Relaxed surfaces of Hf2O6YRb (P21/c)

Miller indices refer to the conventional cell with roughly a = 18.5 Å, b = 5.4 Å, c = 5.6 Å, beta = 92.0°. A slab's termination, or an adsorbate's site, needn't be the most stable one. Unless it was free, the lattice is the bulk crystal's, which may come from another functional.

A (100) slab (8 Hf, 24 O, 4 Rb and 4 Y atoms), relaxed in r2SCAN:
40
Lattice="5.4413 0 0 0 5.6447 0 0 0 32.0692" pbc="T T F"
Rb 5.351 1.076 7.95
Rb 2.811 3.898 7.95
O 2.547 1.069 8.572
O 0.173 3.891 8.572
Hf 2.749 1.152 10.448
Hf 5.413 3.974 10.448
O 4.498 0.174 10.618
O 3.664 2.997 10.618
O 1.122 2.373 11.237
O 1.598 5.195 11.237
Y 0.111 0.827 12.586
Y 2.61 3.65 12.586
O 3.431 1.488 12.941
O 4.732 4.311 12.941
O 1.129 2.385 14.097
O 1.591 5.207 14.097
Hf 2.742 1.085 14.791
Hf 5.42 3.907 14.791
O 4.501 0.159 15.389
O 3.661 2.982 15.389
O 1.78 1.34 16.68
O 0.94 4.162 16.68
Hf 0.022 0.414 17.278
Hf 2.699 3.236 17.278
O 4.312 1.937 17.973
O 3.85 4.759 17.973
O 0.71 0.011 19.128
O 2.011 2.833 19.128
Y 2.831 0.672 19.484
Y 5.331 3.494 19.484
O 4.319 1.948 20.833
O 3.843 4.771 20.833
O 1.777 1.325 21.451
O 0.944 4.147 21.451
Hf 0.028 0.347 21.621
Hf 2.693 3.169 21.621
O 5.268 0.43 23.498
O 2.894 3.253 23.498
Rb 2.631 0.423 24.119
Rb 0.09 3.245 24.119

A (011) slab (24 Hf, 72 O, 12 Rb and 12 Y atoms), relaxed in r2SCAN:
120
Lattice="7.8403 0 0 -0.4764 18.586 0 0 0 26.2371" pbc="T T F"
Rb 3.108 7.806 7.708
O 4.296 5.149 7.928
Rb 6.891 8.08 7.995
O 1.139 1.941 8.069
O 1.257 4.67 8.117
O 4.967 13.447 8.093
O 4.006 0.519 8.203
O 3.194 10.79 8.167
Y 7.312 3.366 8.334
O 6.865 10.995 8.311
O 7.39 15.152 8.329
Y 3.007 3.353 8.375
Hf 3.123 12.623 8.449
Hf 6.931 12.871 8.416
O 4.888 16.57 8.384
O 1.148 13.014 8.652
Hf 6.785 16.984 8.764
Hf 2.993 17.273 8.765
O 0.946 17.691 9.015
O 5.219 2.957 9.151
O 6.826 0.413 9.346
O 2.742 15.29 9.262
O 6.923 5.307 9.418
O 1.225 7.441 9.731
Hf 4.937 5.464 9.773
Hf 1.06 1.071 9.875
Hf 4.975 1.134 9.889
O 4.865 7.371 9.9
Hf 1.053 5.564 9.96
Rb 1.161 10.285 10.042
Y 4.827 14.789 10.055
Rb 5.015 10.228 10.228
Y 0.867 14.79 10.236
O 2.886 1.888 10.301
O 0.13 2.833 10.322
O 2.967 4.713 10.294
O 3.586 12.792 10.359
O 6.725 13.328 10.374
O 6.642 16.295 10.598
O 3.534 17.809 10.577
O 5.255 1.811 11.845
O 0.52 0.294 11.863
O 5.301 4.716 11.893
O 0.543 5.299 11.924
Rb 7.045 7.865 11.898
Rb 3.048 7.854 12.014
O 1.212 13.36 11.999
Y 3.35 3.32 12.065
O 7.175 10.705 12.129
O 3.915 15.165 12.065
O 1.229 16.262 12.126
Y 7.086 3.325 12.236
O 2.999 10.699 12.394
Hf 3.165 12.571 12.353
Hf 7.076 12.567 12.365
Hf 3.105 16.992 12.461
Hf 7.03 17.031 12.519
O 5.139 12.776 12.84
O 5.121 17.68 12.964
O 1.389 2.872 13.062
O 6.838 15.133 13.175
O 3.106 0.325 13.273
O 3.087 5.229 13.397
Hf 1.197 0.974 13.718
Hf 5.122 1.014 13.776
O 5.227 7.306 13.843
Hf 1.15 5.438 13.872
Hf 5.062 5.434 13.884
Y 1.141 14.68 14.001
O 6.998 1.744 14.111
O 1.052 7.3 14.108
O 4.312 2.84 14.172
O 7.015 4.645 14.238
Rb 5.179 10.152 14.224
Y 4.876 14.685 14.172
Rb 1.181 10.141 14.339
O -0.157 12.706 14.313
O 2.925 13.29 14.344
O 2.972 16.194 14.392
O -0.134 17.711 14.374
O 1.585 1.71 15.639
O 4.692 0.196 15.66
O 1.502 4.677 15.863
O 4.641 5.213 15.878
O 5.26 13.292 15.943
O 0.256 15.172 15.915
O 5.341 16.117 15.936
Y 7.36 3.215 16.001
Rb 3.212 7.777 16.009
Y 3.4 3.216 16.182
Rb 7.066 7.72 16.195
O 3.362 10.634 16.337
Hf 7.174 12.441 16.277
Hf 3.252 16.871 16.348
Hf 7.167 16.934 16.362
O 7.002 10.564 16.506
Hf 3.289 12.541 16.464
O 1.304 12.698 16.819
O 1.401 17.592 16.891
O 5.485 2.715 16.975
O 3.008 15.048 17.086
O 7.28 0.314 17.222
Hf 5.233 0.732 17.472
Hf 1.442 1.021 17.473
O 7.078 4.991 17.585
Hf 1.296 5.135 17.821
Hf 5.103 5.382 17.788
O 3.339 1.435 17.853
O 0.836 2.853 17.908
O 1.361 7.01 17.926
Y 0.914 14.639 17.903
Y 5.22 14.652 17.862
O 4.221 17.487 18.034
O 3.26 4.558 18.144
O 5.032 7.215 18.07
O 6.97 13.336 18.12
Rb 1.336 9.926 18.242
O 7.087 16.065 18.168
O 3.931 12.856 18.31
Rb 5.119 10.2 18.529

A (11-2) slab (40 Hf, 120 O, 20 Rb and 20 Y atoms), relaxed in r2SCAN:
200
Lattice="12.2595 0 0 -5.1349 18.6791 0 0 0 28.3111" pbc="T T F"
O 7.704 6.698 7.247
Rb 1.881 8.049 7.919
O 8.725 0.174 8.081
O 11.529 1.027 8.133
O 7.105 3.392 8.326
O -1.927 13.637 8.277
O 3.799 13.814 8.34
Hf 8.012 5.304 8.389
Rb 5.846 8.34 8.688
Rb -0.71 11.238 8.67
Hf 5.385 18.068 8.663
O 5.572 11.306 8.938
Hf 5.543 13.186 8.896
Y -0.613 15.181 8.911
Hf 8.003 1.719 9.008
Y 2.247 3.837 8.969
O 7.323 17.231 9.002
O -0.027 3.82 9.077
O 3.982 5.199 9.147
O 7.368 14.084 9.096
O 0.957 16.847 9.111
O -0.539 7.769 9.16
O 9.782 5.422 9.289
O 4.873 16.25 9.35
O 3.884 2.466 9.433
O 1.071 13.976 9.431
O 1.53 5.918 9.5
Hf -0.513 5.908 9.605
Y 2.86 15.362 9.55
O 9.576 2.602 9.684
Hf 11.648 2.046 9.797
O -2.323 16.206 9.778
O 6.912 5.858 9.906
Hf -3.088 13.453 9.863
Hf -3.327 17.927 9.855
O 1.372 1.288 10.051
Y 5.49 3.901 10.057
Rb 9.211 8.517 10.095
Rb 3.137 11.074 10.089
O -3.067 11.585 10.163
O 3.372 8.116 10.312
O 6.725 1.142 10.427
O 10.503 0.152 10.49
Hf 3.173 6.27 10.739
Y 6.67 15.654 10.663
O -1.368 18.592 10.704
O 5.343 13.71 10.822
Hf 0.657 17.891 10.761
O -1.271 13.971 10.937
O 2.275 3.728 11.127
Hf 3.178 1.847 11.224
Y 9.479 4.137 11.332
O 0.739 11.607 11.336
Hf 0.68 13.5 11.359
O 2.626 17.313 11.382
O 7.314 3.671 11.536
Rb 6.78 11.066 11.465
O -0.783 5.62 11.561
Rb 0.795 8.772 11.643
O 2.643 14.387 11.615
O -3.986 17.337 11.6
O 4.896 5.555 11.739
O 0.14 16.199 11.727
O 11.352 2.753 11.813
O 6.73 8.22 11.814
O -3.874 14.426 11.754
Hf 6.862 6.35 11.941
O 4.822 2.701 12.054
O 8.872 6.195 12.096
Y -2.033 15.849 12.107
Hf 4.348 18.084 12.122
O 5.216 16.273 12.303
Hf 6.805 1.952 12.517
O 2.063 6.262 12.458
O 8.779 1.361 12.646
Y 0.752 4.246 12.616
Rb -1.718 11.239 12.64
Hf 4.38 13.689 12.602
O 4.175 11.825 12.794
O 5.78 0.138 12.862
O 1.943 1.392 12.942
O -1.521 8.403 13.008
Rb 4.334 8.936 12.993
Y 1.905 15.959 13.231
O 11.204 0.175 13.298
Hf -1.731 6.554 13.275
O 0.643 13.95 13.362
Hf -4.236 18.275 13.434
O 9.717 3.986 13.567
Y 4.647 4.396 13.707
O 6.07 14.031 13.699
Hf 10.538 2.136 13.75
Hf 8.072 13.849 13.805
O -2.172 17.546 13.8
O 8.213 11.972 13.854
O 6.589 5.814 13.988
O 2.466 4.026 14.112
Rb 8.228 9.11 14.15
O -2.184 14.647 14.052
O 3.546 17.53 14.051
Rb 1.863 11.37 14.162
O 7.625 16.454 14.199
O 6.546 2.95 14.26
O 0.016 5.833 14.26
O 3.503 14.666 14.323
O 0.004 2.934 14.511
Hf 2.019 6.631 14.507
O 1.878 8.508 14.458
O 4.021 6.449 14.613
Y 5.445 16.084 14.604
Hf -0.447 18.344 14.561
O 0.374 16.494 14.744
Hf 2.068 2.205 14.877
O 9.449 6.529 14.949
O 4.023 1.626 15.013
Hf -0.437 13.925 15.036
Y 8.186 4.521 15.08
Rb 5.757 11.544 15.318
O -0.647 12.077 15.303
O 1.024 0.409 15.369
O 9.446 1.663 15.449
O 5.917 8.654 15.517
O 6.448 0.44 15.665
Hf 5.711 6.791 15.709
Rb -0.45 9.241 15.671
Y -2.92 16.233 15.696
Hf 3.286 18.528 15.795
O 8.029 14.218 15.853
O 4.876 4.207 16.008
Hf 5.743 2.395 16.189
Y -0.135 4.631 16.204
O 1.22 14.285 16.215
O 5.269 17.779 16.257
Hf 3.229 14.13 16.37
O 3.362 12.26 16.497
O -1.26 17.727 16.498
O 9.951 4.28 16.584
O 1.706 6.054 16.557
O 5.195 14.924 16.572
O 1.817 3.143 16.711
O 7.449 6.092 16.696
Rb -2.963 11.708 16.668
O -1.385 14.86 16.75
Rb 3.312 9.414 16.846
O 2.777 16.809 16.775
O 7.466 3.167 16.929
Hf 9.412 6.98 16.952
O 9.352 8.873 16.975
Y 0.612 16.343 16.979
Hf 6.913 18.633 17.087
O -4.443 16.752 17.184
O -0.897 6.508 17.374
O 4.748 6.769 17.489
O 11.459 1.888 17.607
Hf 9.435 2.589 17.55
Y 3.421 4.826 17.648
Hf 6.918 14.21 17.572
O 4.723 1.649 17.821
O 8.501 0.659 17.884
O 6.72 12.364 17.999
O 0.899 8.895 18.148
Rb 6.954 9.406 18.222
Rb 0.881 11.963 18.216
O 1.595 0.512 18.26
Y 4.601 16.579 18.254
Hf 0.92 7.027 18.448
O 3.179 14.621 18.405
Hf 1.159 2.553 18.456
O 0.155 4.274 18.533
Hf -1.557 18.433 18.514
O 0.516 17.878 18.627
Hf -1.655 14.572 18.706
Y 7.232 5.117 18.761
O -3.698 14.561 18.812
O 9.021 6.504 18.88
O 6.207 18.014 18.878
O 5.218 4.23 18.961
O 0.31 15.058 19.022
O 9.135 3.633 19.2
O 2.724 6.396 19.215
O -1.629 12.711 19.151
O 6.109 15.281 19.164
O -2.141 16.66 19.235
Hf 7.224 0.081 19.303
O 2.768 3.249 19.31
Y -4.415 16.642 19.342
Y 10.704 5.299 19.4
Hf 4.549 7.294 19.415
O 4.52 9.174 19.373
Hf 4.707 2.412 19.648
Rb -1.459 9.242 19.641
Rb 4.245 12.14 19.623
Hf 2.08 15.176 19.922
O 6.293 6.665 19.971
O -0.241 6.843 20.034
O 2.986 17.087 19.985
O 3.697 0.774 20.178
O 6.501 1.627 20.23
Rb 8.211 12.431 20.392
O 2.387 13.782 21.064

A (110) slab (16 Hf, 48 O, 8 Rb and 8 Y atoms), relaxed in r2SCAN:
80
Lattice="5.6447 0 0 -0.6617 19.3607 0 0 0 25.9984" pbc="T T F"
O 2.661 1.301 7.439
Rb 1.177 10.77 7.426
O 0.316 13.269 7.991
O 3.878 11.072 8.053
O 2.569 4.266 8.233
Hf 3.754 0.143 8.479
O 2.949 17.579 8.55
Hf 4.212 12.782 8.787
Y 1.489 2.464 8.874
O 4.149 14.916 8.991
O 5.432 0.861 9.317
Y 0.858 14.654 9.529
O 0.15 17.322 9.615
Hf 3.75 4.646 9.691
Rb 1.037 7.03 9.667
O 2.618 0.676 10.031
Hf 3.919 16.593 9.974
O 5.478 3.638 10.096
O 3.807 6.491 10.101
O 2.39 12.978 10.087
Rb 3.924 9.421 10.306
O 1.104 9.989 10.482
O -0.414 12.757 10.566
O 2.601 3.397 10.789
Hf 0.334 18.91 10.797
O 2.382 15.676 11.014
Hf 1.225 11.679 11.328
Y 4.2 1.767 11.41
O 4.051 18.349 11.43
O -0.453 15.465 11.481
O 0.658 1.312 11.948
Y 3.646 13.807 11.906
Hf 0.948 3.86 12.087
O 1.052 5.738 12.23
O 3.043 11.515 12.295
O 1.269 17.963 12.334
Hf 1.105 15.861 12.661
O 1.52 13.856 12.761
O 4.738 3.477 12.866
Rb 3.864 6.287 12.95
Rb 1.119 8.486 13.049
O 0.245 11.296 13.133
O 3.463 0.916 13.238
Hf 3.216 18.272 13.337
O 1.94 3.258 13.703
O 3.052 16.171 13.665
O 3.931 9.034 13.769
Hf 4.035 10.913 13.911
Y 1.337 0.966 14.092
O 4.325 13.461 14.051
O 4.775 18.668 14.518
Y 0.783 13.006 14.589
O 0.27 15.785 14.568
Hf 3.758 3.094 14.67
O 1.939 18.457 14.984
O 2.382 11.375 15.21
Hf 3.987 15.223 15.201
O 5.397 2.015 15.433
O 3.879 4.784 15.517
Rb 1.059 5.352 15.693
O 2.593 1.795 15.911
O 1.176 8.282 15.898
O 5.149 11.135 15.903
O 2.365 14.097 15.967
Hf 0.402 17.541 16.024
Rb 3.946 7.743 16.332
Hf 1.233 10.127 16.308
O 4.171 16.812 16.384
Y 4.125 0.118 16.469
O -0.449 13.912 16.681
O 0.172 19.217 17.007
Y 3.494 12.309 17.124
Hf 0.771 1.991 17.211
O 1.372 16.555 17.449
Hf 1.229 14.63 17.519
O 2.414 10.507 17.765
O 1.105 3.701 17.945
O 4.667 1.504 18.007
Rb 3.806 4.003 18.572
O 2.322 13.472 18.56

A (010) slab (16 Hf, 48 O, 8 Rb and 8 Y atoms), relaxed in r2SCAN with the first 32 atoms held:
80
Lattice="5.6447 0 0 -0.6617 18.5803 0 0 0 26.3199" pbc="T T F"
O 3.495 3.092 11.091
O 1.076 11.11 11.618
Rb 1.071 8.085 11.689
Y 3.649 15.13 11.692
Hf 3.898 1.243 11.779
Hf 3.831 5.591 11.776
Hf 1.152 12.989 11.824
Hf 1.085 17.337 11.82
Y 1.334 3.451 11.907
Rb 3.912 10.496 11.91
O 3.907 7.47 11.982
O 1.488 15.488 12.508
O 2.98 17.935 12.741
O 2.986 13.167 12.755
O 5.422 1.94 12.929
O 5.433 4.801 12.925
O 2.6 1.94 13.391
O 2.611 4.801 13.395
O 0.163 13.167 13.565
O 0.158 17.935 13.579
O 4.31 15.488 13.811
O 1.085 7.47 14.338
Y 4.156 3.451 14.413
Rb 1.089 10.496 14.41
Hf 1.076 1.243 14.541
Hf 1.008 5.591 14.544
Hf 3.975 12.989 14.496
Hf 3.907 17.337 14.5
Rb 3.894 8.085 14.631
Y 0.827 15.13 14.628
O 3.898 11.11 14.702
O 0.673 3.092 15.229
O 0.225 13.838 7.965
O 2.593 4.832 8.08
O 0.072 17.969 8.24
O 3.463 15.543 8.328
O 2.949 1.555 8.354
Rb 3.862 7.721 8.447
Rb 1.136 11.017 8.496
O 3.89 11.627 8.663
O 1.067 7.381 8.817
Hf 4.193 13.46 8.923
Y 3.919 3.42 8.97
Y 1.31 15.316 8.987
Hf 1.27 1.137 9.163
Hf 1.104 5.528 9.161
Hf 4.085 17.324 9.181
O 0.58 3.035 9.456
O 4.802 5.349 9.969
O 4.895 0.561 10.171
O 2.385 13.861 10.206
O 2.43 16.832 10.35
O -0.382 16.496 10.566
O -0.466 13.729 10.678
O 1.962 5.411 10.919
O 1.945 0.716 11
O 4.768 0.716 15.319
O 4.784 5.411 15.401
O 2.357 13.729 15.642
O 2.441 16.496 15.754
O -0.392 16.832 15.969
O 2.073 0.561 16.149
O -0.437 13.861 16.114
O 1.979 5.349 16.351
O 3.403 3.035 16.864
Hf 1.262 17.324 17.139
Hf 4.092 1.137 17.157
Hf 3.927 5.528 17.159
Y 4.132 15.316 17.333
Y 1.097 3.42 17.35
Hf 1.371 13.46 17.397
O 3.889 7.381 17.503
O 1.068 11.627 17.657
Rb 3.958 11.017 17.824
Rb 1.039 7.721 17.872
O 0.127 1.555 17.966
O 0.641 15.543 17.992
O 2.894 17.969 18.08
O 5.416 4.832 18.24
O 3.047 13.838 18.355

A (11-2) slab (40 Hf, 120 O, 20 Rb and 20 Y atoms), relaxed in r2SCAN:
200
Lattice="12.2595 0 0 -5.1349 18.6791 0 0 0 28.4103" pbc="T T F"
O 7.763 6.689 7.237
Rb 1.83 7.936 7.876
O 9.011 0.246 7.984
O -1.88 17.51 8.054
O -1.901 13.809 8.33
O 7.227 3.329 8.351
Hf 8.03 5.291 8.386
O 3.733 13.795 8.522
Rb -0.569 11.552 8.611
Y -0.838 15.64 8.637
O 7.316 17.976 8.584
Rb 5.922 8.398 8.729
Hf 5.389 17.837 8.746
Hf 8.108 1.666 9.015
Y 2.256 3.626 9.003
O 5.627 11.418 9.042
O 3.988 5.048 9.123
Hf 5.545 13.292 9.051
O -0.043 3.533 9.152
O -0.526 7.629 9.224
O 1.052 16.951 9.162
O 9.81 5.274 9.268
O 7.366 14.214 9.263
O 1.524 5.73 9.417
O 4.987 16.116 9.416
O 3.947 2.346 9.507
O 0.847 14.233 9.488
Hf -3.053 17.871 9.491
Hf -0.495 5.777 9.619
Y 2.737 15.345 9.648
O 9.697 2.447 9.766
O 6.92 5.83 9.891
Hf -3.02 13.555 9.924
O 1.446 1.272 10.044
O -2.576 15.937 10.016
Y 5.51 3.82 10.059
Rb 9.317 8.602 10.147
Rb 3.163 11.101 10.149
O -3.022 11.655 10.134
Hf -0.509 1.896 10.16
O 3.356 8.011 10.208
O 6.824 1.119 10.445
O 10.553 0.06 10.507
Hf 3.178 6.169 10.667
Hf 0.678 17.896 10.818
O -1.37 18.486 10.804
O 5.379 13.698 11.001
Y 6.787 15.584 11.007
O 2.319 3.662 11.163
Hf 3.195 1.753 11.3
O 0.734 11.697 11.282
O -1.408 13.846 11.271
Y 9.498 4.09 11.354
Hf 0.57 13.596 11.378
O 2.657 17.295 11.444
O 7.342 3.664 11.55
Rb 6.871 11.125 11.528
O -0.774 5.502 11.568
Rb 0.805 8.8 11.597
O -4.074 17.386 11.563
O 4.913 5.521 11.703
O 2.622 14.382 11.693
O 6.776 8.202 11.789
O 0.144 16.203 11.792
O 11.461 2.694 11.895
Hf 6.887 6.33 11.919
O -3.938 14.359 11.97
O 4.859 2.658 12.084
O 8.895 6.139 12.083
Y -2.059 15.833 12.192
Hf 4.347 18.07 12.23
O 2.09 6.211 12.403
O 5.183 16.263 12.43
Hf 6.847 1.965 12.532
O 8.826 1.378 12.675
Y 0.837 4.221 12.683
Rb -1.723 11.287 12.654
Hf 4.348 13.672 12.726
O 5.815 0.153 12.897
Rb 4.371 8.938 12.948
O 4.159 11.81 12.912
O 1.943 1.403 12.987
O -1.502 8.366 12.976
O 11.207 0.2 13.335
Hf -1.708 6.524 13.28
Y 1.886 15.934 13.309
Hf -4.204 18.269 13.355
O 0.612 13.98 13.452
O 9.743 3.941 13.581
Y 4.637 4.402 13.686
O 6.047 14.017 13.837
O -2.18 17.558 13.83
Hf 10.534 2.107 13.889
O 6.608 5.8 13.971
O 8.21 11.927 14.038
Hf 8.057 13.803 13.97
O 3.517 17.556 14.121
O 2.49 4.015 14.189
O 0.057 5.825 14.215
Rb 8.29 9.084 14.224
Rb 1.802 11.396 14.186
O -2.225 14.655 14.195
O 7.601 16.465 14.222
O 6.574 2.924 14.289
Hf 2.034 6.677 14.441
O 1.881 8.552 14.372
O 3.484 14.68 14.439
Hf -0.443 18.372 14.521
O 0.012 2.922 14.58
O 4.044 6.462 14.574
Y 5.454 16.078 14.725
O 0.349 16.539 14.829
O 9.479 6.5 14.958
O 4.02 1.601 15.075
Hf 2.036 2.211 15.055
Y 8.205 4.546 15.102
Hf -0.46 13.956 15.13
O 1.024 0.397 15.423
O -0.666 12.114 15.434
O 9.412 1.648 15.513
O 5.932 8.67 15.498
Rb 5.72 11.542 15.462
O 6.401 0.422 15.735
Hf 5.744 6.808 15.684
Y -3.005 16.259 15.728
Rb -0.445 9.193 15.756
Hf 3.245 18.515 15.878
O 4.908 4.217 15.98
O 8.001 14.269 16.007
Hf 5.745 2.409 16.18
Y -0.109 4.646 16.218
O 1.196 14.341 16.327
O 5.233 17.822 16.326
O 1.77 6.121 16.44
Hf 3.205 14.149 16.491
O -1.369 17.786 16.515
O 9.947 4.277 16.618
O 3.316 12.278 16.621
O 7.47 6.098 16.717
O 5.178 14.959 16.708
O 1.906 3.094 16.847
Rb -2.973 11.68 16.813
O -1.394 14.977 16.842
Rb 3.221 9.355 16.882
O 2.749 16.816 16.861
O 7.434 3.185 16.967
Hf 9.522 6.884 17.032
Hf 12.031 0.048 17.11
O -0.76 6.634 17.14
O 9.358 8.782 17.129
Y 0.594 16.39 17.056
O -4.487 16.818 17.247
Y 3.305 4.896 17.403
O 4.712 6.782 17.41
O 11.461 1.994 17.606
Hf 9.413 2.584 17.593
Hf 6.913 14.31 17.744
O 4.674 1.741 17.904
O 8.403 0.682 17.965
O 6.736 12.469 18.202
Hf -1.659 18.584 18.25
O 0.854 8.825 18.276
Rb 6.928 9.379 18.262
Rb 0.775 11.878 18.263
O 1.52 0.529 18.367
O 0.408 4.543 18.394
Y 4.582 16.659 18.351
Hf 0.852 6.925 18.487
O 3.172 14.65 18.52
O 0.395 18.032 18.645
Y 7.354 5.135 18.762
Hf -1.673 14.703 18.791
Hf 0.885 2.609 18.919
O 9.244 6.247 18.922
O 6.144 18.134 18.904
O 5.104 4.364 18.995
O -3.692 14.75 18.993
O 2.725 6.266 19.148
O 0.281 15.206 19.143
O 9.039 3.529 19.248
O -1.642 12.851 19.186
O 6.103 15.432 19.288
O -2.125 16.947 19.258
Hf 7.118 0.135 19.395
Hf 4.547 7.187 19.36
O 4.464 9.062 19.368
Y -4.425 16.854 19.408
Hf 4.702 2.643 19.665
Rb 4.17 12.082 19.681
O 2.775 2.504 19.826
Y -1.33 4.84 19.773
Rb -1.599 8.928 19.799
O 6.358 6.685 19.888
Hf 2.061 15.189 20.024
O -0.267 6.671 20.08
O 2.865 17.151 20.059
O 6.216 1.555 20.426
O -0.288 2.97 20.356
Rb 8.262 12.544 20.535
O 2.328 13.791 21.174
